Relaxed point defects in BiMg2PO6 (Cmcm)

Each is one defect in a periodic cell, named by the atoms that it adds and removes. Nearby atoms may have rearranged, and its site needn't be the most stable one. Unless it was free, the lattice is the bulk crystal's, which may come from another functional.

One Mg vacancy (Bi12Mg23O72P12, charge -1, atomic moments summing to 0.9 μB), loosely relaxed in r2SCAN:
119
Lattice="0 0 10.5688 0 11.9396 0 -11.7029 5.9698 0" pbc="T T T"
O -5.281 5.937 0.008
O -7.773 7.526 0.041
O -0.013 7.522 0.034
O -6.407 11.864 0.016
O -1.34 11.905 0.009
O -9.059 12.186 0.009
O -3.887 13.438 0.03
Bi -0.045 1.189 1.314
P -3.933 2.373 1.317
O -5.27 3.117 1.321
O -2.745 3.329 1.317
Mg -6.292 4.792 1.322
Mg -9.349 4.88 1.32
Mg -1.469 4.92 1.296
Bi -3.979 7.208 1.323
P -7.543 8.379 1.328
P -0.064 8.377 1.323
O -6.074 8.836 1.33
O -1.387 9.123 1.332
O -8.43 9.609 1.338
Mg -5.389 10.698 1.321
Mg -2.379 10.773 1.322
Bi -7.591 13.185 1.312
O -10.58 15.306 1.33
O -5.272 5.931 2.638
O -10.352 6.054 2.638
O -2.592 6.059 2.638
O -7.767 7.51 2.605
O -0.011 7.503 2.601
O -6.415 11.863 2.627
O -1.34 11.909 2.63
O -9.061 12.181 2.636
O -3.885 13.436 2.604
O -7.822 4.472 2.687
O -3.896 10.451 2.702
O -0.263 4.475 2.779
Bi -7.938 10.73 3.814
Bi -3.848 4.838 3.924
Mg -9.334 7.213 3.947
Mg -1.519 7.15 3.948
O -10.26 8.946 3.88
Mg -10.236 13.159 3.94
O -6.744 14.535 3.948
Mg -6.257 7.084 3.979
O -4.982 8.57 3.972
O -2.484 8.852 3.983
P -11.668 9.566 3.967
P -3.826 9.561 3.976
Mg -5.458 13.019 3.987
Mg -2.37 13.023 3.97
O -9.254 14.848 4.002
P -7.896 15.537 3.974
Bi -11.658 16.744 3.951
O -1.006 2.47 4.093
O -9.206 11.946 5.221
O -0.017 4.437 5.274
O -7.799 4.474 5.254
O -5.228 5.916 5.288
O -10.368 6.046 5.27
O -2.541 6 5.274
O -7.8 7.44 5.323
O -3.934 10.442 5.25
O -6.505 11.842 5.274
O -1.373 11.833 5.294
O -3.911 13.406 5.317
O -11.692 13.451 5.325
Bi -0.098 1.144 6.597
P -3.973 2.338 6.605
O -5.307 3.073 6.611
O -2.78 3.283 6.609
Mg -6.27 4.779 6.608
Mg -1.541 4.813 6.586
Mg -9.362 4.878 6.608
Bi -3.909 7.137 6.607
P -7.711 8.318 6.605
P -0.108 8.346 6.609
O -6.35 8.997 6.604
O -1.483 8.992 6.614
O -8.864 9.308 6.602
Mg -5.461 10.725 6.61
Mg -2.407 10.705 6.608
Mg -10.187 10.753 6.578
Bi -7.772 13.002 6.606
O -10.702 15.366 6.62
O -0.011 4.337 7.827
O -5.234 5.922 7.928
O -2.541 5.982 7.93
O -10.365 6.059 7.938
O -7.804 7.448 7.892
O -6.513 11.841 7.94
O -1.369 11.841 7.913
O -11.694 13.423 7.874
O -3.91 13.392 7.884
O -7.801 4.475 7.961
O -3.932 10.444 7.972
O -9.22 11.935 7.966
O -1.012 2.479 9.16
Mg -6.264 7.09 9.238
O -4.989 8.572 9.243
O -2.489 8.836 9.229
P -11.677 9.58 9.201
P -3.826 9.555 9.241
Mg -5.457 13.016 9.22
Mg -2.369 13.022 9.238
O -9.256 14.843 9.204
P -7.899 15.533 9.237
Bi -3.861 4.827 9.281
Mg -1.516 7.13 9.261
Mg -9.342 7.235 9.263
Mg -10.236 13.148 9.27
O -6.747 14.53 9.259
Bi -11.652 16.75 9.251
O -10.271 8.971 9.358
Bi -7.954 10.74 9.396
O -0.295 4.604 10.293
O -7.825 4.463 10.528
O -3.891 10.441 10.518
O -10.347 6.057 10.567
O -2.616 6.066 10.566

One O vacancy (Bi12Mg24O71P12), relaxed in r2SCAN:
119
Lattice="0 0 10.5688 0 11.9396 0 -11.7029 -17.9094 0" pbc="T T T"
O -9.138 -11.946 0.02
O -7.884 -7.447 0.03
O -5.252 -5.978 0.019
O -7.883 -4.506 0.011
O -3.948 -1.556 0.016
O -6.465 -0.008 0.02
O -1.546 -0.006 0.021
O -3.948 1.543 0.024
O -2.568 5.961 0.019
O -0.02 7.404 0.061
Bi -11.661 -16.866 1.185
Mg -10.186 -13.091 1.346
Bi -7.796 -10.795 1.343
O -10.443 -8.765 1.294
Bi -3.887 -4.817 1.338
P -7.825 -3.634 1.313
O -6.541 -2.815 1.29
Mg -5.449 -1.189 1.345
P -3.987 2.369 1.34
O -2.82 3.344 1.348
Mg -1.537 4.81 1.35
P -0.018 8.309 1.323
O -1.269 9.177 1.304
Mg -6.267 -7.128 1.35
O -9.067 -2.757 1.358
Mg -2.417 -1.171 1.375
O -5.327 3.1 1.414
Mg -9.25 -7.29 1.513
O -10.306 -6.054 2.614
O -7.803 -4.549 2.569
O -3.885 1.437 2.584
O -0.007 7.455 2.622
O -9.141 -11.94 2.669
O -5.214 -5.985 2.652
O -3.922 -1.454 2.738
O -6.47 -0.028 2.656
O -1.281 -0.036 2.653
O -0.004 4.495 2.702
O -2.549 5.985 2.67
O -7.719 -7.466 2.783
Mg -9.346 -4.84 3.942
Mg -2.348 1.142 3.945
O -10.515 -15.221 3.966
Mg -10.183 -10.792 3.988
O -9.131 -9.131 3.974
P -7.811 -8.368 4.05
Bi -11.7 -7.146 3.987
Mg -6.267 -4.84 3.96
O -5.163 -3.226 3.979
O -2.633 -3.209 3.961
P -3.903 -2.369 4
Bi -7.798 -1.163 3.991
Mg -5.408 1.115 3.969
O -1.349 2.82 3.985
P -0.036 3.594 3.972
Bi -3.875 4.807 3.979
Mg -1.519 7.128 3.993
O -6.609 -9.293 4.08
O -11.693 -13.431 5.257
O -9.132 -11.944 5.304
O -7.81 -7.489 5.331
O -10.361 -5.978 5.306
O -5.235 -5.98 5.304
O -7.809 -4.468 5.278
O -3.894 -1.506 5.295
O -6.456 -0.009 5.305
O -1.338 -0.007 5.306
O -3.896 1.49 5.314
O -2.551 5.965 5.303
O -11.694 -10.464 5.352
O -6.598 -2.671 6.527
Bi -11.697 -16.751 6.625
Mg -10.183 -13.098 6.621
Bi -7.794 -10.788 6.618
O -10.514 -8.675 6.643
Mg -6.268 -7.118 6.648
Bi -3.88 -4.822 6.628
P -7.806 -3.587 6.558
O -9.122 -2.814 6.631
Mg -5.407 -1.132 6.639
P -3.914 2.354 6.609
O -5.187 3.193 6.631
O -2.657 3.213 6.643
Mg -1.52 4.8 6.614
P -0.036 8.329 6.638
O -1.347 9.106 6.627
Mg -9.345 -7.118 6.668
Mg -2.348 -1.157 6.667
O -7.721 -4.486 7.828
O -9.139 -11.952 7.94
O -3.92 1.44 7.87
O -2.55 5.942 7.938
O -0.004 7.429 7.907
O -7.801 -7.404 8.041
O -5.215 -5.972 7.955
O -10.306 -5.906 7.997
O -3.885 -1.453 8.026
O -6.468 0.012 7.953
O -1.28 0.022 7.959
O -0.007 4.472 7.986
Mg -9.251 -4.668 9.098
O -9.071 -9.193 9.248
O -5.325 -3.117 9.196
Mg -2.418 1.158 9.235
O -10.46 -15.144 9.31
Mg -10.186 -10.802 9.263
O -6.546 -9.143 9.322
P -7.827 -8.32 9.296
Mg -6.267 -4.828 9.257
O -2.818 -3.358 9.264
P -3.986 -2.384 9.27
Bi -7.796 -1.158 9.266
Mg -5.448 1.174 9.264
O -1.287 2.762 9.299
P -0.025 3.616 9.283
Bi -3.884 4.801 9.269
Mg -1.537 7.114 9.259
Bi -11.663 -7.031 9.427
O -0.018 4.516 10.548
